Relaxed structures from a DFT study of the reaction N-AlEt2* + NH3 → N-AlEt(NH2)* + C2H6 (co-reactant's ligand exchange; following N-H* + AlEt3 → N-AlEt2* + C2H6; the grafted Al is bonded to one N and one NH2 of the surface) on AlN(10-10), with one NH2 on each top Al and one H on each top N

They can include metastable forms and reference structures, such as a clean host or a free molecule. Learned potentials proposed many of the starting structures, and made any amorphous part.

A slab (Al49C4H48N61), relaxed in r2SCAN+rVV10 with the first 72 atoms held:
162
Lattice="10.556 0 0 -4.6852 8.7729 0 0 0 32.5" pbc="T T F"
H 1.182 0.505 6
H 3.92 1.971 6
H 6.657 3.428 6
H -1.161 4.895 6
H 1.577 6.352 6
H 4.315 7.818 6
H 2.739 0.37 6.476
H 5.476 1.83 6.475
H 8.215 3.294 6.476
H 0.396 4.754 6.476
H 3.135 6.218 6.476
H 5.872 7.679 6.476
N 1.778 0.233 6.77
N 4.515 1.695 6.77
N 7.253 3.156 6.77
N -0.566 4.62 6.77
N 2.173 6.081 6.771
N 4.91 7.544 6.77
H 8.093 1.277 7.665
H 0.274 2.738 7.665
H 3.012 4.201 7.665
H 5.75 5.662 7.665
H -2.068 7.125 7.665
H 0.67 8.586 7.665
Al 1.391 0.721 8.49
Al 4.128 2.183 8.49
Al 6.866 3.645 8.49
Al -0.952 5.107 8.49
Al 1.786 6.569 8.49
Al 4.524 8.031 8.49
N 8.298 0.921 8.608
N 0.48 2.384 8.607
N 3.218 3.846 8.607
N 5.956 5.308 8.607
N -1.863 6.77 8.607
N 0.875 8.232 8.607
N 3.023 0.95 9.423
N 5.761 2.412 9.423
N -2.057 3.875 9.423
N 0.681 5.337 9.423
N 3.418 6.799 9.423
N -4.4 8.261 9.423
Al 6.633 0.752 9.457
Al 9.371 2.214 9.457
Al 1.553 3.676 9.457
Al 4.29 5.138 9.457
Al 7.028 6.6 9.457
Al -0.79 8.062 9.457
Al 0.003 0.001 11.213
N 6.924 0.212 11.232
Al 2.741 1.463 11.213
N -0.894 1.674 11.232
Al 5.479 2.925 11.213
N 1.844 3.136 11.232
Al -2.339 4.387 11.213
N 4.581 4.598 11.232
Al 0.398 5.849 11.213
N -3.237 6.06 11.232
Al 3.136 7.311 11.213
N -0.499 7.522 11.232
Al 5.278 0.001 12.131
N 1.648 0.214 12.116
Al 8.016 1.463 12.131
N 4.386 1.676 12.116
Al 0.198 2.925 12.131
N 7.124 3.138 12.116
Al 2.936 4.387 12.131
N -0.694 4.6 12.116
Al 5.673 5.849 12.131
N 2.043 6.062 12.116
Al -2.145 7.311 12.131
N 4.781 7.524 12.116
Al 1.37 0.732 13.904
N 8.294 0.943 13.916
Al 4.107 2.192 13.902
N 0.481 2.409 13.92
Al 6.845 3.657 13.903
N 3.212 3.868 13.919
Al -0.963 5.122 13.912
N 5.947 5.329 13.918
Al 1.765 6.578 13.915
N -1.864 6.792 13.918
Al 4.495 8.039 13.91
N 0.872 8.252 13.921
Al 6.655 0.726 14.819
N 3.02 0.94 14.8
Al -1.169 2.196 14.81
N 5.754 2.401 14.795
Al 1.568 3.662 14.827
N -2.06 3.869 14.793
Al 4.299 5.122 14.819
N 0.678 5.337 14.834
Al -3.514 6.582 14.809
N 3.403 6.794 14.828
Al -0.77 8.034 14.824
N 6.143 8.252 14.793
Al 10.539 0.022 16.564
N 6.938 0.21 16.613
Al 2.723 1.492 16.57
N 9.657 1.675 16.594
Al 5.451 2.953 16.561
N 1.845 3.152 16.618
Al -2.345 4.42 16.562
N 4.573 4.609 16.605
Al 0.433 5.859 16.644
N -3.228 6.07 16.591
Al 3.096 7.294 16.631
N -0.484 7.511 16.619
N 1.652 0.194 17.387
N 4.399 1.646 17.413
N 7.118 3.139 17.387
N -0.689 4.563 17.439
N 4.794 7.502 17.431
Al 8.022 1.485 17.511
Al 0.21 2.887 17.543
Al 5.702 5.822 17.521
Al -2.136 7.312 17.522
Al 0.606 8.76 17.499
Al 2.94 4.395 17.553
N 2.043 6.067 17.605
H 1.43 0.583 18.318
H 4.18 2.011 18.35
H 6.895 3.491 18.327
H -0.902 4.895 18.386
H 4.65 7.768 18.406
N 0.603 2.257 19.212
N 3.387 3.789 19.238
N 6.085 5.277 19.228
N 8.125 1.26 19.318
N -1.895 6.855 19.265
N 1.014 8.309 19.275
H 6.477 0.187 19.501
H 4.349 4.014 19.485
H 7.054 5.424 19.498
Al 1.852 6.56 19.5
H 1.458 2.596 19.635
H -1.005 6.931 19.731
H 8.748 0.646 19.821
H 7.944 2.061 19.911
H -0.115 2.227 19.922
H -2.599 7.113 19.944
H 0.269 8.573 19.935
H 2.822 4.066 20.032
H 5.515 5.578 20.007
H -0.133 4.906 20.246
H 4.345 7.422 20.226
H 3.561 1.912 20.534
C 0.66 5.486 20.727
C 3.453 6.95 20.657
H 2.635 0.607 20.801
N 3.56 0.989 20.971
H 3.82 5.984 21.031
H 0.118 6.292 21.251
H 1.622 3.64 21.447
H 7.384 0.016 21.583
C 1.283 4.609 21.825
C 3.002 7.78 21.873
H 3.639 1.133 21.971
H 2.145 5.081 22.304
H 2.138 7.329 22.368
H 0.565 4.379 22.619
H 3.786 7.883 22.63

A slab (Al49C4H48N61), relaxed in r2SCAN+rVV10 with the first 72 atoms held:
162
Lattice="10.556 0 0 -4.6852 8.7729 0 0 0 32.5" pbc="T T F"
H 1.182 0.505 6
H 3.92 1.971 6
H 6.657 3.428 6
H -1.161 4.895 6
H 1.577 6.352 6
H 4.315 7.818 6
H 2.739 0.37 6.476
H 5.476 1.83 6.475
H 8.215 3.294 6.476
H 0.396 4.754 6.476
H 3.135 6.218 6.476
H 5.872 7.679 6.476
N 1.778 0.233 6.77
N 4.515 1.695 6.77
N 7.253 3.156 6.77
N -0.566 4.62 6.77
N 2.173 6.081 6.771
N 4.91 7.544 6.77
H 8.093 1.277 7.665
H 0.274 2.738 7.665
H 3.012 4.201 7.665
H 5.75 5.662 7.665
H -2.068 7.125 7.665
H 0.67 8.586 7.665
Al 1.391 0.721 8.49
Al 4.128 2.183 8.49
Al 6.866 3.645 8.49
Al -0.952 5.107 8.49
Al 1.786 6.569 8.49
Al 4.524 8.031 8.49
N 8.298 0.921 8.608
N 0.48 2.384 8.607
N 3.218 3.846 8.607
N 5.956 5.308 8.607
N -1.863 6.77 8.607
N 0.875 8.232 8.607
N 3.023 0.95 9.423
N 5.761 2.412 9.423
N -2.057 3.875 9.423
N 0.681 5.337 9.423
N 3.418 6.799 9.423
N -4.4 8.261 9.423
Al 6.633 0.752 9.457
Al 9.371 2.214 9.457
Al 1.553 3.676 9.457
Al 4.29 5.138 9.457
Al 7.028 6.6 9.457
Al -0.79 8.062 9.457
Al 0.003 0.001 11.213
N 6.924 0.212 11.232
Al 2.741 1.463 11.213
N -0.894 1.674 11.232
Al 5.479 2.925 11.213
N 1.844 3.136 11.232
Al -2.339 4.387 11.213
N 4.581 4.598 11.232
Al 0.398 5.849 11.213
N -3.237 6.06 11.232
Al 3.136 7.311 11.213
N -0.499 7.522 11.232
Al 5.278 0.001 12.131
N 1.648 0.214 12.116
Al 8.016 1.463 12.131
N 4.386 1.676 12.116
Al 0.198 2.925 12.131
N 7.124 3.138 12.116
Al 2.936 4.387 12.131
N -0.694 4.6 12.116
Al 5.673 5.849 12.131
N 2.043 6.062 12.116
Al -2.145 7.311 12.131
N 4.781 7.524 12.116
Al 1.369 0.732 13.904
N 8.293 0.941 13.916
Al 4.108 2.194 13.901
N 0.479 2.408 13.92
Al 6.845 3.657 13.903
N 3.214 3.869 13.92
Al -0.964 5.122 13.911
N 5.948 5.33 13.92
Al 1.766 6.579 13.914
N -1.865 6.791 13.915
Al 4.496 8.038 13.912
N 0.874 8.253 13.918
Al 6.654 0.724 14.821
N 3.018 0.942 14.796
Al -1.171 2.193 14.811
N 5.755 2.4 14.797
Al 1.569 3.662 14.824
N -2.059 3.869 14.794
Al 4.3 5.122 14.823
N 0.678 5.335 14.83
Al -3.512 6.582 14.815
N 3.403 6.794 14.831
Al -0.772 8.036 14.814
N 6.145 8.252 14.798
Al 10.543 0.02 16.571
N 6.932 0.206 16.618
Al 2.723 1.492 16.567
N 9.651 1.671 16.597
Al 5.455 2.954 16.564
N 1.845 3.152 16.613
Al -2.352 4.417 16.562
N 4.572 4.608 16.61
Al 0.431 5.868 16.635
N -3.225 6.068 16.599
Al 3.097 7.293 16.636
N -0.486 7.513 16.599
N 1.659 0.198 17.394
N 4.398 1.647 17.41
N 7.12 3.139 17.391
N -0.69 4.567 17.428
N 4.794 7.504 17.433
Al 8.012 1.48 17.521
Al 0.209 2.881 17.525
Al 5.701 5.822 17.534
Al -2.134 7.312 17.526
Al 0.595 8.755 17.491
Al 2.938 4.393 17.553
N 2.038 6.065 17.607
H 1.437 0.584 18.327
H 4.17 1.998 18.349
H 6.903 3.523 18.325
H -0.84 4.838 18.401
H 4.665 7.768 18.411
N 0.557 2.275 19.208
N 3.364 3.764 19.24
N 6.087 5.279 19.24
N 8.077 1.255 19.33
N -1.971 7.014 19.303
N 0.949 8.296 19.28
H 4.338 3.921 19.488
Al 1.816 6.561 19.492
H 6.33 0.219 19.591
H 6.923 5.776 19.559
H 1.349 2.672 19.693
H -1.436 6.298 19.769
H 8.603 0.569 19.852
H 7.986 2.08 19.908
H -0.203 2.151 19.862
H -1.959 7.825 19.913
H 0.121 8.409 19.866
H 2.827 4.085 20.036
H 5.396 5.434 19.963
H -0.122 4.827 20.191
H 4.306 7.403 20.252
H 3.321 1.857 20.461
C 0.616 5.463 20.694
C 3.399 6.949 20.67
N 3.189 0.989 20.984
H 3.753 5.982 21.053
H 2.191 0.93 21.163
H 0.023 6.258 21.173
H 1.634 3.672 21.485
H 7.332 0.023 21.591
C 1.22 4.623 21.833
H 3.636 1.114 21.885
C 2.941 7.784 21.881
H 2.028 5.143 22.352
H 2.071 7.337 22.369
H 0.471 4.362 22.588
H 3.719 7.882 22.645

A slab (Al49C4H48N61), relaxed in r2SCAN+rVV10 with the first 72 atoms held:
162
Lattice="10.556 0 0 -4.6852 8.7729 0 0 0 32.5" pbc="T T F"
H 1.182 0.505 6
H 3.92 1.971 6
H 6.657 3.428 6
H -1.161 4.895 6
H 1.577 6.352 6
H 4.315 7.818 6
H 2.739 0.37 6.476
H 5.476 1.83 6.475
H 8.215 3.294 6.476
H 0.396 4.754 6.476
H 3.135 6.218 6.476
H 5.872 7.679 6.476
N 1.778 0.233 6.77
N 4.515 1.695 6.77
N 7.253 3.156 6.77
N -0.566 4.62 6.77
N 2.173 6.081 6.771
N 4.91 7.544 6.77
H 8.093 1.277 7.665
H 0.274 2.738 7.665
H 3.012 4.201 7.665
H 5.75 5.662 7.665
H -2.068 7.125 7.665
H 0.67 8.586 7.665
Al 1.391 0.721 8.49
Al 4.128 2.183 8.49
Al 6.866 3.645 8.49
Al -0.952 5.107 8.49
Al 1.786 6.569 8.49
Al 4.524 8.031 8.49
N 8.298 0.921 8.608
N 0.48 2.384 8.607
N 3.218 3.846 8.607
N 5.956 5.308 8.607
N -1.863 6.77 8.607
N 0.875 8.232 8.607
N 3.023 0.95 9.423
N 5.761 2.412 9.423
N -2.057 3.875 9.423
N 0.681 5.337 9.423
N 3.418 6.799 9.423
N -4.4 8.261 9.423
Al 6.633 0.752 9.457
Al 9.371 2.214 9.457
Al 1.553 3.676 9.457
Al 4.29 5.138 9.457
Al 7.028 6.6 9.457
Al -0.79 8.062 9.457
Al 0.003 0.001 11.213
N 6.924 0.212 11.232
Al 2.741 1.463 11.213
N -0.894 1.674 11.232
Al 5.479 2.925 11.213
N 1.844 3.136 11.232
Al -2.339 4.387 11.213
N 4.581 4.598 11.232
Al 0.398 5.849 11.213
N -3.237 6.06 11.232
Al 3.136 7.311 11.213
N -0.499 7.522 11.232
Al 5.278 0.001 12.131
N 1.648 0.214 12.116
Al 8.016 1.463 12.131
N 4.386 1.676 12.116
Al 0.198 2.925 12.131
N 7.124 3.138 12.116
Al 2.936 4.387 12.131
N -0.694 4.6 12.116
Al 5.673 5.849 12.131
N 2.043 6.062 12.116
Al -2.145 7.311 12.131
N 4.781 7.524 12.116
Al 1.37 0.733 13.904
N 8.294 0.941 13.918
Al 4.109 2.194 13.901
N 0.478 2.408 13.921
Al 6.847 3.656 13.903
N 3.213 3.869 13.919
Al -0.964 5.123 13.91
N 5.947 5.328 13.918
Al 1.767 6.58 13.915
N -1.867 6.791 13.916
Al 4.496 8.038 13.912
N 0.871 8.252 13.92
Al 6.653 0.723 14.82
N 3.019 0.943 14.797
Al -1.17 2.192 14.814
N 5.756 2.4 14.796
Al 1.567 3.664 14.822
N -2.056 3.867 14.792
Al 4.3 5.122 14.822
N 0.678 5.339 14.828
Al -3.514 6.579 14.811
N 3.405 6.794 14.833
Al -0.776 8.035 14.819
N 6.146 8.252 14.798
Al 10.542 0.018 16.569
N 6.929 0.197 16.615
Al 2.729 1.5 16.565
N 9.652 1.666 16.605
Al 5.458 2.953 16.565
N 1.84 3.153 16.611
Al -2.349 4.413 16.56
N 4.568 4.606 16.608
Al 0.428 5.874 16.631
N -3.233 6.062 16.592
Al 3.103 7.292 16.64
N -0.504 7.514 16.61
N 1.657 0.215 17.391
N 4.4 1.649 17.412
N 7.131 3.126 17.384
N -0.685 4.573 17.427
N 4.808 7.496 17.441
Al 8.003 1.466 17.521
Al 0.207 2.889 17.529
Al 2.93 4.399 17.544
Al 5.705 5.804 17.539
Al -2.165 7.305 17.528
Al 0.59 8.756 17.488
N 2.036 6.072 17.601
H 1.481 0.555 18.344
H 4.217 2.046 18.345
H 6.925 3.539 18.311
H -0.844 4.877 18.389
H 4.683 7.759 18.42
N 3.198 3.695 19.222
N 6 5.135 19.207
N 8.046 1.172 19.321
N 0.449 2.289 19.257
N -2.148 6.994 19.304
N 0.899 8.269 19.278
H -0.336 1.706 19.537
H 2.456 3.058 19.493
Al 1.76 6.526 19.492
H 6.255 0.203 19.613
H 5.289 4.575 19.657
H 8.401 0.378 19.832
H -1.985 6.118 19.776
H 0.058 8.359 19.849
H 8.043 1.97 19.944
H 6.443 5.739 19.886
H 0.525 2.993 19.982
H 3.37 4.293 20.019
H -1.931 7.746 19.95
H -0.245 4.877 20.18
H 4.268 7.315 20.256
H 2.167 1.179 20.607
C 0.515 5.483 20.688
C 3.349 6.889 20.679
H 3.665 1.72 20.905
N 3.079 0.893 20.964
H 3.704 5.93 21.079
H -0.076 6.28 21.165
H 1.698 3.778 21.439
H 2.647 8.765 21.597
C 1.127 4.632 21.813
H 2.959 0.684 21.949
C 2.905 7.742 21.885
H 1.823 5.212 22.423
H 2.013 7.329 22.363
H 0.368 4.231 22.493
H 3.677 7.814 22.658

A slab (Al49C4H48N61), relaxed in r2SCAN+rVV10 with the first 72 atoms held:
162
Lattice="10.556 0 0 -4.6852 8.7729 0 0 0 32.5" pbc="T T F"
H 1.182 0.505 6
H 3.92 1.971 6
H 6.657 3.428 6
H -1.161 4.895 6
H 1.577 6.352 6
H 4.315 7.818 6
H 2.739 0.37 6.476
H 5.476 1.83 6.475
H 8.215 3.294 6.476
H 0.396 4.754 6.476
H 3.135 6.218 6.476
H 5.872 7.679 6.476
N 1.778 0.233 6.77
N 4.515 1.695 6.77
N 7.253 3.156 6.77
N -0.566 4.62 6.77
N 2.173 6.081 6.771
N 4.91 7.544 6.77
H 8.093 1.277 7.665
H 0.274 2.738 7.665
H 3.012 4.201 7.665
H 5.75 5.662 7.665
H -2.068 7.125 7.665
H 0.67 8.586 7.665
Al 1.391 0.721 8.49
Al 4.128 2.183 8.49
Al 6.866 3.645 8.49
Al -0.952 5.107 8.49
Al 1.786 6.569 8.49
Al 4.524 8.031 8.49
N 8.298 0.921 8.608
N 0.48 2.384 8.607
N 3.218 3.846 8.607
N 5.956 5.308 8.607
N -1.863 6.77 8.607
N 0.875 8.232 8.607
N 3.023 0.95 9.423
N 5.761 2.412 9.423
N -2.057 3.875 9.423
N 0.681 5.337 9.423
N 3.418 6.799 9.423
N -4.4 8.261 9.423
Al 6.633 0.752 9.457
Al 9.371 2.214 9.457
Al 1.553 3.676 9.457
Al 4.29 5.138 9.457
Al 7.028 6.6 9.457
Al -0.79 8.062 9.457
Al 0.003 0.001 11.213
N 6.924 0.212 11.232
Al 2.741 1.463 11.213
N -0.894 1.674 11.232
Al 5.479 2.925 11.213
N 1.844 3.136 11.232
Al -2.339 4.387 11.213
N 4.581 4.598 11.232
Al 0.398 5.849 11.213
N -3.237 6.06 11.232
Al 3.136 7.311 11.213
N -0.499 7.522 11.232
Al 5.278 0.001 12.131
N 1.648 0.214 12.116
Al 8.016 1.463 12.131
N 4.386 1.676 12.116
Al 0.198 2.925 12.131
N 7.124 3.138 12.116
Al 2.936 4.387 12.131
N -0.694 4.6 12.116
Al 5.673 5.849 12.131
N 2.043 6.062 12.116
Al -2.145 7.311 12.131
N 4.781 7.524 12.116
Al 1.371 0.731 13.904
N 8.294 0.943 13.915
Al 4.108 2.194 13.901
N 0.479 2.408 13.919
Al 6.845 3.657 13.904
N 3.213 3.869 13.919
Al -0.965 5.122 13.911
N 5.949 5.33 13.921
Al 1.765 6.579 13.914
N -1.865 6.791 13.919
Al 4.495 8.038 13.909
N 0.872 8.253 13.92
Al 6.653 0.728 14.817
N 3.021 0.94 14.797
Al -1.17 2.194 14.81
N 5.754 2.404 14.798
Al 1.567 3.662 14.822
N -2.061 3.87 14.798
Al 4.3 5.123 14.821
N 0.676 5.336 14.831
Al -3.511 6.58 14.816
N 3.403 6.794 14.827
Al -0.771 8.034 14.821
N 6.145 8.248 14.793
Al 10.54 0.022 16.562
N 6.935 0.213 16.609
Al 2.726 1.493 16.567
N 9.659 1.673 16.591
Al 5.451 2.954 16.566
N 1.845 3.152 16.608
Al -2.348 4.411 16.569
N 4.574 4.612 16.61
Al 0.43 5.865 16.636
N -3.222 6.067 16.608
Al 3.096 7.3 16.628
N -0.488 7.512 16.617
N 1.652 0.199 17.384
N 4.398 1.648 17.416
N 7.116 3.133 17.393
N -0.688 4.564 17.44
N 4.794 7.502 17.428
Al 8.03 1.476 17.526
Al 0.216 2.876 17.538
Al 2.931 4.398 17.542
Al 5.699 5.824 17.529
Al -2.137 7.325 17.528
Al 0.611 8.766 17.491
N 2.038 6.071 17.594
H 1.419 0.607 18.308
H 4.172 2.024 18.348
H 6.931 3.465 18.348
H -0.842 4.824 18.415
H 4.633 7.791 18.394
N 0.605 2.248 19.2
N 3.365 3.8 19.224
N 8.258 1.298 19.305
N 6.054 5.306 19.265
N -1.916 7.136 19.332
N 0.857 8.233 19.279
H 4.302 4.074 19.503
H 6.976 5.639 19.542
Al 1.831 6.545 19.483
H -0.097 8.086 19.636
H 1.462 2.523 19.659
H 5.966 0.203 19.834
H 8.821 0.624 19.798
H 7.526 1.618 19.932
H -0.147 2.178 19.872
H -1.477 6.396 19.859
H -2.578 7.599 19.941
H 2.765 3.981 20.017
H 5.424 5.659 19.976
H -0.144 4.837 20.187
H 4.292 7.41 20.246
H 6.021 3.34 20.614
C 0.612 5.458 20.684
C 3.394 6.951 20.674
H 4.772 2.348 20.904
N 5.783 2.412 20.968
H 3.741 5.986 21.07
H 0.043 6.263 21.174
H 1.595 3.646 21.46
H 7.361 0.05 21.559
C 1.21 4.606 21.816
C 2.931 7.806 21.867
H 6.02 2.397 21.954
H 2.034 5.113 22.323
H 2.037 7.389 22.339
H 0.467 4.359 22.58
H 3.694 7.89 22.649

A slab (Al49C4H45N60), relaxed in r2SCAN+rVV10 with the first 72 atoms held:
158
Lattice="10.556 0 0 -4.6852 8.7729 0 0 0 32.5" pbc="T T F"
H 1.182 0.505 6
H 3.92 1.971 6
H 6.657 3.428 6
H -1.161 4.895 6
H 1.577 6.352 6
H 4.315 7.818 6
H 2.739 0.37 6.476
H 5.476 1.83 6.475
H 8.215 3.294 6.476
H 0.396 4.754 6.476
H 3.135 6.218 6.476
H 5.872 7.679 6.476
N 1.778 0.233 6.77
N 4.515 1.695 6.77
N 7.253 3.156 6.77
N -0.566 4.62 6.77
N 2.173 6.081 6.771
N 4.91 7.544 6.77
H 8.093 1.277 7.665
H 0.274 2.738 7.665
H 3.012 4.201 7.665
H 5.75 5.662 7.665
H -2.068 7.125 7.665
H 0.67 8.586 7.665
Al 1.391 0.721 8.49
Al 4.128 2.183 8.49
Al 6.866 3.645 8.49
Al -0.952 5.107 8.49
Al 1.786 6.569 8.49
Al 4.524 8.031 8.49
N 8.298 0.921 8.608
N 0.48 2.384 8.607
N 3.218 3.846 8.607
N 5.956 5.308 8.607
N -1.863 6.77 8.607
N 0.875 8.232 8.607
N 3.023 0.95 9.423
N 5.761 2.412 9.423
N -2.057 3.875 9.423
N 0.681 5.337 9.423
N 3.418 6.799 9.423
N -4.4 8.261 9.423
Al 6.633 0.752 9.457
Al 9.371 2.214 9.457
Al 1.553 3.676 9.457
Al 4.29 5.138 9.457
Al 7.028 6.6 9.457
Al -0.79 8.062 9.457
Al 0.003 0.001 11.213
N 6.924 0.212 11.232
Al 2.741 1.463 11.213
N -0.894 1.674 11.232
Al 5.479 2.925 11.213
N 1.844 3.136 11.232
Al -2.339 4.387 11.213
N 4.581 4.598 11.232
Al 0.398 5.849 11.213
N -3.237 6.06 11.232
Al 3.136 7.311 11.213
N -0.499 7.522 11.232
Al 5.278 0.001 12.131
N 1.648 0.214 12.116
Al 8.016 1.463 12.131
N 4.386 1.676 12.116
Al 0.198 2.925 12.131
N 7.124 3.138 12.116
Al 2.936 4.387 12.131
N -0.694 4.6 12.116
Al 5.673 5.849 12.131
N 2.043 6.062 12.116
Al -2.145 7.311 12.131
N 4.781 7.524 12.116
Al 1.374 0.733 13.907
N 8.297 0.948 13.915
Al 4.108 2.196 13.906
N 0.478 2.405 13.921
Al 6.84 3.655 13.907
N 3.217 3.87 13.923
Al -0.975 5.117 13.903
N 5.951 5.328 13.924
Al 1.77 6.573 13.912
N -1.873 6.79 13.92
Al 4.502 8.043 13.905
N 0.873 8.252 13.919
Al 6.654 0.73 14.813
N 3.023 0.939 14.807
Al -1.169 2.194 14.813
N 5.753 2.404 14.812
Al 1.569 3.664 14.826
N 8.487 3.867 14.813
Al 4.3 5.127 14.834
N 0.657 5.324 14.789
Al 7.041 6.577 14.818
N 3.421 6.803 14.795
Al -0.772 8.035 14.81
N -4.403 8.251 14.807
Al 10.54 0.023 16.573
N 6.933 0.225 16.599
Al 2.738 1.493 16.582
N 9.658 1.675 16.604
Al 5.447 2.946 16.585
N 1.858 3.136 16.61
Al -2.349 4.408 16.581
N 4.598 4.607 16.627
Al 0.448 5.861 16.592
N -3.227 6.064 16.629
Al 3.077 7.286 16.603
N -0.502 7.513 16.604
N 1.657 0.194 17.426
N 7.123 3.123 17.438
N -0.683 4.564 17.426
N 2.034 6.058 17.417
N 4.776 7.519 17.424
Al 8.031 1.445 17.525
N 4.41 1.627 17.453
Al 0.232 2.886 17.517
Al 5.68 5.855 17.54
Al -2.13 7.324 17.49
Al 0.62 8.735 17.483
Al 2.908 4.462 17.552
H 1.425 0.587 18.352
H 4.155 2.016 18.375
H 6.949 3.413 18.401
H -0.736 4.805 18.415
H 4.585 7.803 18.387
H 1.346 7.201 19.005
N 0.564 2.325 19.222
N 3.329 3.821 19.23
N 8.2 1.05 19.312
N 5.992 5.688 19.346
N 0.911 8.111 19.252
N -1.858 7.02 19.369
H 4.269 4.042 19.54
H -1.664 6.033 19.533
H 1.463 2.575 19.618
H 1.705 8.641 19.633
H 9.105 0.798 19.69
H 6.577 5.009 19.814
H -2.808 7.093 19.751
H 7.747 1.621 20.015
H -0.127 2.396 19.954
H 2.727 4.048 20.013
H 5.224 5.886 19.975
H 0.788 5.159 20.248
H 2.998 1.434 20.446
Al -0.517 7.894 20.516
H 5.427 1.989 20.565
H -0.773 4.678 20.904
C 3.63 0.901 21.164
C 0.197 5.12 21.172
C 4.852 1.781 21.476
H 0.684 4.382 21.82
C 0.033 6.503 21.813
H 4.582 2.754 21.9
H 3.019 0.797 22.069
H 5.537 1.3 22.183
H 0.996 6.811 22.244
H -0.648 6.434 22.669

A slab (Al49C2H42N61), relaxed in r2SCAN+rVV10 with the first 72 atoms held:
154
Lattice="10.556 0 0 -4.6852 8.7729 0 0 0 32.5" pbc="T T F"
H 1.182 0.505 6
H 3.92 1.971 6
H 6.657 3.428 6
H -1.161 4.895 6
H 1.577 6.352 6
H 4.315 7.818 6
H 2.739 0.37 6.476
H 5.476 1.83 6.475
H 8.215 3.294 6.476
H 0.396 4.754 6.476
H 3.135 6.218 6.476
H 5.872 7.679 6.476
N 1.778 0.233 6.77
N 4.515 1.695 6.77
N 7.253 3.156 6.77
N -0.566 4.62 6.77
N 2.173 6.081 6.771
N 4.91 7.544 6.77
H 8.093 1.277 7.665
H 0.274 2.738 7.665
H 3.012 4.201 7.665
H 5.75 5.662 7.665
H -2.068 7.125 7.665
H 0.67 8.586 7.665
Al 1.391 0.721 8.49
Al 4.128 2.183 8.49
Al 6.866 3.645 8.49
Al -0.952 5.107 8.49
Al 1.786 6.569 8.49
Al 4.524 8.031 8.49
N 8.298 0.921 8.608
N 0.48 2.384 8.607
N 3.218 3.846 8.607
N 5.956 5.308 8.607
N -1.863 6.77 8.607
N 0.875 8.232 8.607
N 3.023 0.95 9.423
N 5.761 2.412 9.423
N -2.057 3.875 9.423
N 0.681 5.337 9.423
N 3.418 6.799 9.423
N -4.4 8.261 9.423
Al 6.633 0.752 9.457
Al 9.371 2.214 9.457
Al 1.553 3.676 9.457
Al 4.29 5.138 9.457
Al 7.028 6.6 9.457
Al -0.79 8.062 9.457
Al 0.003 0.001 11.213
N 6.924 0.212 11.232
Al 2.741 1.463 11.213
N -0.894 1.674 11.232
Al 5.479 2.925 11.213
N 1.844 3.136 11.232
Al -2.339 4.387 11.213
N 4.581 4.598 11.232
Al 0.398 5.849 11.213
N -3.237 6.06 11.232
Al 3.136 7.311 11.213
N -0.499 7.522 11.232
Al 5.278 0.001 12.131
N 1.648 0.214 12.116
Al 8.016 1.463 12.131
N 4.386 1.676 12.116
Al 0.198 2.925 12.131
N 7.124 3.138 12.116
Al 2.936 4.387 12.131
N -0.694 4.6 12.116
Al 5.673 5.849 12.131
N 2.043 6.062 12.116
Al -2.145 7.311 12.131
N 4.781 7.524 12.116
Al 1.369 0.731 13.904
N 8.294 0.943 13.918
Al 4.109 2.193 13.902
N 0.476 2.407 13.921
Al 6.847 3.658 13.905
N 3.214 3.868 13.92
Al -0.966 5.121 13.911
N 5.95 5.331 13.921
Al 1.765 6.579 13.912
N -1.867 6.791 13.917
Al 4.496 8.039 13.908
N 0.873 8.253 13.921
Al 6.654 0.726 14.819
N 3.019 0.939 14.795
Al -1.174 2.197 14.815
N 5.756 2.401 14.799
Al 1.567 3.663 14.82
N -2.061 3.872 14.802
Al 4.302 5.122 14.821
N 0.677 5.335 14.822
Al -3.511 6.582 14.819
N 3.406 6.793 14.823
Al -0.773 8.032 14.819
N 6.143 8.251 14.797
Al 10.532 0.025 16.565
N 6.933 0.206 16.616
Al 2.725 1.494 16.562
N 9.644 1.675 16.604
Al 5.458 2.953 16.566
N 1.845 3.15 16.608
Al -2.344 4.42 16.578
N 4.58 4.609 16.61
Al 0.427 5.859 16.626
N -3.223 6.074 16.608
Al 3.098 7.294 16.62
N -0.489 7.508 16.61
N 1.646 0.203 17.38
N 4.397 1.647 17.409
N 7.122 3.138 17.401
N -0.684 4.565 17.438
N 4.79 7.504 17.434
Al 8.006 1.474 17.533
Al 0.214 2.884 17.53
Al 2.943 4.386 17.545
Al 5.703 5.825 17.532
Al -2.134 7.327 17.539
Al 0.597 8.761 17.486
N 2.045 6.059 17.57
H 1.446 0.584 18.315
H 4.158 2.018 18.342
H 6.895 3.503 18.337
H -0.785 4.862 18.416
H 4.656 7.779 18.408
N 0.558 2.345 19.231
N 3.346 3.752 19.223
N 6.085 5.292 19.242
N 8.063 1.223 19.338
N -1.874 7.137 19.325
N 0.903 8.257 19.272
Al 1.791 6.534 19.42
H 4.294 3.927 19.541
H 7 5.612 19.55
H 6.177 0.208 19.694
H 1.463 2.38 19.677
H -0.007 8.211 19.737
H -0.144 1.968 19.85
H -1.244 6.467 19.762
H 8.474 0.466 19.863
H 8.03 2.037 19.94
H 2.735 3.927 20.01
H 0.523 4.423 20.024
H 5.442 5.492 19.996
H -2.562 7.453 19.994
N 0.526 5.429 20.179
H 4.221 7.341 20.321
C 3.306 6.857 20.689
H 3.644 5.867 21.019
H 0.349 5.566 21.168
H 2.51 8.643 21.694
C 2.807 7.617 21.931
H 1.928 7.131 22.366
H 3.557 7.676 22.725
